Relaxed structures from a DFT study of MoO2Cl2 adsorbed on Si0.5Ge0.5(100)-(2×1), with one Cl on each dimer atom

They can include metastable forms and reference structures, such as a clean host or a free molecule. Learned potentials proposed many of the starting structures, and made any amorphous part.

A slab (Cl10Ge28H16MoO2Si28), relaxed in r2SCAN+rVV10 with the first 32 atoms held:
85
Lattice="11.0667 0 0 0 11.0667 0 0 0 32" pbc="T T F"
H 3.596 0.844 5.008
H 9.13 0.837 5.006
H 4.705 1.918 5.013
H 10.255 1.961 5.027
H 0.814 3.579 5.035
H 6.37 3.603 5.013
H 1.926 4.693 5.019
H 7.489 4.716 5.039
H 9.122 6.337 5.039
H 3.593 6.367 5
H 4.722 7.495 5.027
H 10.248 7.492 5.04
H 0.82 9.111 5.042
H 6.348 9.117 5.04
H 1.931 10.231 5.012
H 7.464 10.232 5.009
Ge 2.767 0 5.954
Ge 8.3 0 5.954
Si 0 2.767 5.954
Ge 5.533 2.767 5.954
Ge 2.767 5.533 5.954
Si 8.3 5.533 5.954
Si 0 8.3 5.954
Si 5.533 8.3 5.954
Si 1.383 1.383 7.337
Ge 6.917 1.383 7.337
Si 4.15 4.15 7.337
Ge 9.683 4.15 7.337
Si 1.383 6.917 7.337
Si 6.917 6.917 7.337
Ge 4.15 9.683 7.337
Ge 9.683 9.683 7.337
Si 2.728 2.804 8.67
Si 0.054 5.51 8.693
Ge 5.538 5.529 8.719
Ge 2.756 8.273 8.732
Si 8.258 8.305 8.681
Si 5.544 11.054 8.712
Ge 11.063 0.046 8.755
Ge 8.324 2.745 8.783
Ge 4.12 1.392 10
Ge 9.667 6.896 9.97
Si 1.398 9.695 10.04
Si 1.371 4.124 10.124
Si 6.931 4.162 10.075
Si 9.707 1.402 10.217
Ge 4.165 6.915 10.211
Ge 6.903 9.673 10.155
Ge 11.055 8.319 11.347
Ge 5.529 2.786 11.41
Si 8.298 5.542 11.359
Si 2.762 11.044 11.354
Ge 8.325 0.006 11.624
Si 0.032 2.765 11.561
Ge 2.737 5.482 11.604
Si 5.539 8.308 11.62
Si 1.43 1.279 12.797
Si 6.986 6.849 12.815
Si 4.096 9.767 12.829
Ge 9.653 4.228 12.86
Ge 1.294 6.965 12.901
Si 9.771 9.624 12.871
Ge 6.83 1.429 12.969
Ge 4.213 4.105 13.002
Si 5.011 0.416 14.143
Ge 3.237 2.153 14.122
Si 6.065 5.134 14.133
Si 10.556 6.04 14.135
Ge 8.823 7.78 14.074
Ge 2.244 8.876 14.081
Si 0.472 10.595 14.062
Ge 7.779 3.341 14.174
Cl 2.274 2.612 16.034
Cl 5.656 5.978 15.959
Cl 5.566 10.749 15.971
Cl 10.999 11.054 15.983
Cl 11.034 5.589 16.072
Cl 8.349 8.332 16.111
Cl 2.718 8.394 16.138
Cl 8.47 2.877 16.167
O 5.291 2.887 16.323
Mo 4.869 3.079 17.954
Cl 3.496 4.809 18.399
Cl 4.078 1.172 18.835
O 6.299 3.402 18.755

A slab (Cl10Ge28H16MoO2Si28), relaxed in r2SCAN+rVV10 with the first 32 atoms held:
85
Lattice="11.0667 0 0 0 11.0667 0 0 0 32" pbc="T T F"
H 3.596 0.844 5.008
H 9.13 0.837 5.006
H 4.705 1.918 5.013
H 10.255 1.961 5.027
H 0.814 3.579 5.035
H 6.37 3.603 5.013
H 1.926 4.693 5.019
H 7.489 4.716 5.039
H 9.122 6.337 5.039
H 3.593 6.367 5
H 4.722 7.495 5.027
H 10.248 7.492 5.04
H 0.82 9.111 5.042
H 6.348 9.117 5.04
H 1.931 10.231 5.012
H 7.464 10.232 5.009
Ge 2.767 0 5.954
Ge 8.3 0 5.954
Si 0 2.767 5.954
Ge 5.533 2.767 5.954
Ge 2.767 5.533 5.954
Si 8.3 5.533 5.954
Si 0 8.3 5.954
Si 5.533 8.3 5.954
Si 1.383 1.383 7.337
Ge 6.917 1.383 7.337
Si 4.15 4.15 7.337
Ge 9.683 4.15 7.337
Si 1.383 6.917 7.337
Si 6.917 6.917 7.337
Ge 4.15 9.683 7.337
Ge 9.683 9.683 7.337
Si 2.729 2.803 8.67
Si 0.055 5.51 8.693
Ge 5.538 5.529 8.719
Ge 2.757 8.273 8.731
Si 8.256 8.306 8.679
Si 5.544 11.055 8.713
Ge 11.064 0.046 8.756
Ge 8.323 2.745 8.782
Ge 4.118 1.391 10.003
Ge 9.666 6.897 9.966
Si 1.4 9.695 10.041
Si 1.373 4.124 10.123
Si 6.929 4.16 10.075
Si 9.706 1.402 10.216
Ge 4.165 6.917 10.211
Ge 6.902 9.673 10.157
Ge 11.054 8.319 11.344
Ge 5.528 2.785 11.415
Si 8.297 5.544 11.353
Si 2.765 11.04 11.36
Ge 8.324 0.006 11.624
Si 0.031 2.765 11.557
Ge 2.739 5.483 11.603
Si 5.538 8.309 11.623
Si 1.425 1.278 12.795
Ge 9.655 4.234 12.849
Si 6.987 6.847 12.814
Si 4.101 9.767 12.841
Ge 1.293 6.966 12.899
Si 9.773 9.624 12.868
Ge 6.826 1.423 12.974
Ge 4.212 4.111 13.006
Ge 3.235 2.152 14.11
Si 6.068 5.134 14.14
Si 10.555 6.041 14.134
Ge 8.823 7.783 14.071
Ge 2.244 8.872 14.082
Si 0.473 10.591 14.064
Si 5.003 0.424 14.16
Ge 7.786 3.338 14.16
Cl 2.302 2.556 16.043
Cl 5.66 6.011 15.96
Cl 5.476 10.827 16.034
Cl 10.998 11.039 15.986
Cl 8.534 2.829 16.123
Cl 11.032 5.58 16.069
Cl 2.708 8.369 16.135
Cl 8.332 8.355 16.099
O 5.327 2.961 16.273
Mo 4.883 3.237 17.887
Cl 3.344 4.837 18.308
O 4.383 1.774 18.523
Cl 6.714 3.83 19.03

A slab (Cl10Ge28H16MoO2Si28), relaxed in r2SCAN+rVV10 with the first 32 atoms held:
85
Lattice="11.0667 0 0 0 11.0667 0 0 0 32" pbc="T T F"
H 3.596 0.844 5.008
H 9.13 0.837 5.006
H 4.705 1.918 5.013
H 10.255 1.961 5.027
H 0.814 3.579 5.035
H 6.37 3.603 5.013
H 1.926 4.693 5.019
H 7.489 4.716 5.039
H 9.122 6.337 5.039
H 3.593 6.367 5
H 4.722 7.495 5.027
H 10.248 7.492 5.04
H 0.82 9.111 5.042
H 6.348 9.117 5.04
H 1.931 10.231 5.012
H 7.464 10.232 5.009
Ge 2.767 0 5.954
Ge 8.3 0 5.954
Si 0 2.767 5.954
Ge 5.533 2.767 5.954
Ge 2.767 5.533 5.954
Si 8.3 5.533 5.954
Si 0 8.3 5.954
Si 5.533 8.3 5.954
Si 1.383 1.383 7.337
Ge 6.917 1.383 7.337
Si 4.15 4.15 7.337
Ge 9.683 4.15 7.337
Si 1.383 6.917 7.337
Si 6.917 6.917 7.337
Ge 4.15 9.683 7.337
Ge 9.683 9.683 7.337
Si 2.729 2.803 8.671
Si 0.055 5.51 8.693
Ge 5.538 5.529 8.719
Ge 2.757 8.273 8.731
Si 8.257 8.306 8.679
Si 5.544 11.055 8.713
Ge 11.064 0.045 8.755
Ge 8.323 2.745 8.782
Ge 4.118 1.392 10.004
Ge 9.666 6.898 9.965
Si 1.401 9.696 10.041
Si 1.373 4.124 10.124
Si 6.929 4.16 10.076
Si 9.706 1.402 10.216
Ge 4.166 6.917 10.211
Ge 6.903 9.673 10.157
Ge 11.055 8.319 11.344
Ge 5.527 2.786 11.416
Si 8.297 5.545 11.352
Si 2.765 11.041 11.361
Ge 8.325 0.006 11.624
Si 0.032 2.765 11.557
Ge 2.739 5.483 11.604
Si 5.539 8.309 11.623
Si 1.425 1.278 12.797
Ge 9.655 4.234 12.848
Si 6.988 6.847 12.814
Si 4.102 9.767 12.841
Ge 1.294 6.966 12.899
Si 9.773 9.624 12.868
Ge 6.827 1.424 12.974
Ge 4.212 4.111 13.008
Ge 3.237 2.151 14.112
Si 6.07 5.135 14.14
Si 10.555 6.04 14.133
Ge 8.823 7.783 14.072
Ge 2.245 8.873 14.082
Si 0.474 10.591 14.065
Si 5.004 0.425 14.159
Ge 7.787 3.338 14.159
Cl 5.661 6.02 15.957
Cl 5.476 10.832 16.035
Cl 10.999 11.037 15.987
Cl 2.312 2.544 16.05
Cl 8.54 2.82 16.119
Cl 11.034 5.577 16.068
Cl 2.709 8.37 16.135
Cl 8.333 8.356 16.101
O 5.337 2.973 16.265
Mo 4.902 3.264 17.88
Cl 3.344 4.848 18.29
O 4.419 1.804 18.532
Cl 6.734 3.889 19.008

A slab (Cl10Ge28H16MoO2Si28), relaxed in r2SCAN+rVV10 with the first 32 atoms held:
85
Lattice="11.0667 0 0 0 11.0667 0 0 0 32" pbc="T T F"
H 3.596 0.844 5.008
H 9.13 0.837 5.006
H 4.705 1.918 5.013
H 10.255 1.961 5.027
H 0.814 3.579 5.035
H 6.37 3.603 5.013
H 1.926 4.693 5.019
H 7.489 4.716 5.039
H 9.122 6.337 5.039
H 3.593 6.367 5
H 4.722 7.495 5.027
H 10.248 7.492 5.04
H 0.82 9.111 5.042
H 6.348 9.117 5.04
H 1.931 10.231 5.012
H 7.464 10.232 5.009
Ge 2.767 0 5.954
Ge 8.3 0 5.954
Si 0 2.767 5.954
Ge 5.533 2.767 5.954
Ge 2.767 5.533 5.954
Si 8.3 5.533 5.954
Si 0 8.3 5.954
Si 5.533 8.3 5.954
Si 1.383 1.383 7.337
Ge 6.917 1.383 7.337
Si 4.15 4.15 7.337
Ge 9.683 4.15 7.337
Si 1.383 6.917 7.337
Si 6.917 6.917 7.337
Ge 4.15 9.683 7.337
Ge 9.683 9.683 7.337
Si 2.724 2.81 8.665
Si 0.046 5.516 8.698
Ge 5.532 5.535 8.716
Ge 2.752 8.28 8.736
Si 8.261 8.3 8.684
Si 5.552 11.046 8.707
Ge 0.002 0.04 8.757
Ge 8.331 2.741 8.78
Ge 4.12 1.389 9.971
Ge 9.662 6.897 9.994
Si 1.367 4.134 10.123
Si 6.932 4.163 10.054
Si 1.397 9.696 10.064
Si 9.715 1.395 10.215
Ge 4.161 6.924 10.213
Ge 6.909 9.663 10.16
Ge 5.536 2.774 11.362
Si 8.268 5.539 11.367
Ge 11.056 8.314 11.386
Si 2.78 11.063 11.35
Si 0.034 2.767 11.555
Ge 2.722 5.503 11.604
Si 5.539 8.306 11.631
Ge 8.348 11.051 11.623
Si 1.446 1.295 12.794
Ge 9.648 4.23 12.84
Si 4.101 9.782 12.826
Ge 6.838 1.415 12.917
Ge 4.217 4.101 12.928
Si 6.972 6.846 12.851
Si 9.778 9.612 12.921
Ge 1.293 6.973 12.96
Si 5.017 0.454 14.116
Ge 3.27 2.181 14.099
Ge 7.76 3.325 14.121
Si 6.039 5.087 14.117
Ge 8.802 7.769 14.127
Ge 2.271 8.902 14.113
Si 0.467 10.653 14.086
Si 10.538 6.009 14.161
Cl 10.843 0.451 15.818
Cl 10.995 5.273 16.015
Cl 3.191 8.289 16.002
Cl 5.499 11.056 16.049
Cl 2.738 2.65 16.145
Cl 5.574 5.547 16.056
Cl 8.079 8.309 16.092
Cl 8.193 2.868 16.19
O 0.16 8.431 16.372
Mo 0.571 8.563 18.008
Cl 1.783 10.398 18.475
Cl 1.552 6.698 18.788
O 10.19 8.721 18.828

A slab (Cl10Ge28H16MoO2Si28), relaxed in r2SCAN+rVV10 with the first 32 atoms held:
85
Lattice="11.0667 0 0 0 11.0667 0 0 0 32" pbc="T T F"
H 3.596 0.844 5.008
H 9.13 0.837 5.006
H 4.705 1.918 5.013
H 10.255 1.961 5.027
H 0.814 3.579 5.035
H 6.37 3.603 5.013
H 1.926 4.693 5.019
H 7.489 4.716 5.039
H 9.122 6.337 5.039
H 3.593 6.367 5
H 4.722 7.495 5.027
H 10.248 7.492 5.04
H 0.82 9.111 5.042
H 6.348 9.117 5.04
H 1.931 10.231 5.012
H 7.464 10.232 5.009
Ge 2.767 0 5.954
Ge 8.3 0 5.954
Si 0 2.767 5.954
Ge 5.533 2.767 5.954
Ge 2.767 5.533 5.954
Si 8.3 5.533 5.954
Si 0 8.3 5.954
Si 5.533 8.3 5.954
Si 1.383 1.383 7.337
Ge 6.917 1.383 7.337
Si 4.15 4.15 7.337
Ge 9.683 4.15 7.337
Si 1.383 6.917 7.337
Si 6.917 6.917 7.337
Ge 4.15 9.683 7.337
Ge 9.683 9.683 7.337
Si 2.724 2.81 8.667
Si 0.048 5.518 8.697
Ge 5.533 5.534 8.717
Ge 2.751 8.279 8.74
Si 8.26 8.297 8.683
Si 5.544 11.045 8.704
Ge 0.007 0.038 8.757
Ge 8.333 2.743 8.777
Ge 4.11 1.38 9.976
Ge 9.665 6.898 9.995
Si 1.38 4.149 10.122
Si 6.935 4.161 10.056
Si 1.397 9.695 10.072
Ge 6.888 9.651 10.149
Si 9.724 1.404 10.207
Ge 4.152 6.912 10.216
Ge 5.529 2.774 11.354
Si 8.277 5.537 11.37
Ge 11.061 8.31 11.393
Si 2.772 11.06 11.374
Si 0.051 2.784 11.544
Ge 2.727 5.502 11.636
Si 5.521 8.293 11.635
Ge 8.334 11.049 11.573
Si 1.443 1.324 12.809
Ge 9.677 4.239 12.843
Ge 6.838 1.398 12.876
Si 6.966 6.837 12.85
Si 9.748 9.636 12.876
Si 4.09 9.761 12.852
Ge 4.229 4.086 12.959
Ge 1.3 6.987 13.001
Si 0.42 10.677 14.037
Si 5.052 0.421 14.104
Ge 3.304 2.141 14.119
Ge 7.819 3.263 14.088
Si 6.112 5.027 14.115
Ge 8.793 7.791 14.082
Ge 2.196 8.985 14.133
Si 10.517 6.044 14.173
Cl 3.132 5.816 15.365
O 5.842 5.308 15.706
Cl 10.925 0.186 15.919
Cl 5.606 10.993 16.009
Cl 8.301 2.77 16.136
Cl 10.832 5.529 16.125
Cl 8.165 8.264 16.099
Cl 2.849 2.499 16.213
Cl 2.603 8.934 16.259
Mo 4.666 5.629 17.146
O 5.124 7.155 17.585
Cl 2.786 5.381 18.428
Cl 5.788 4.169 18.457
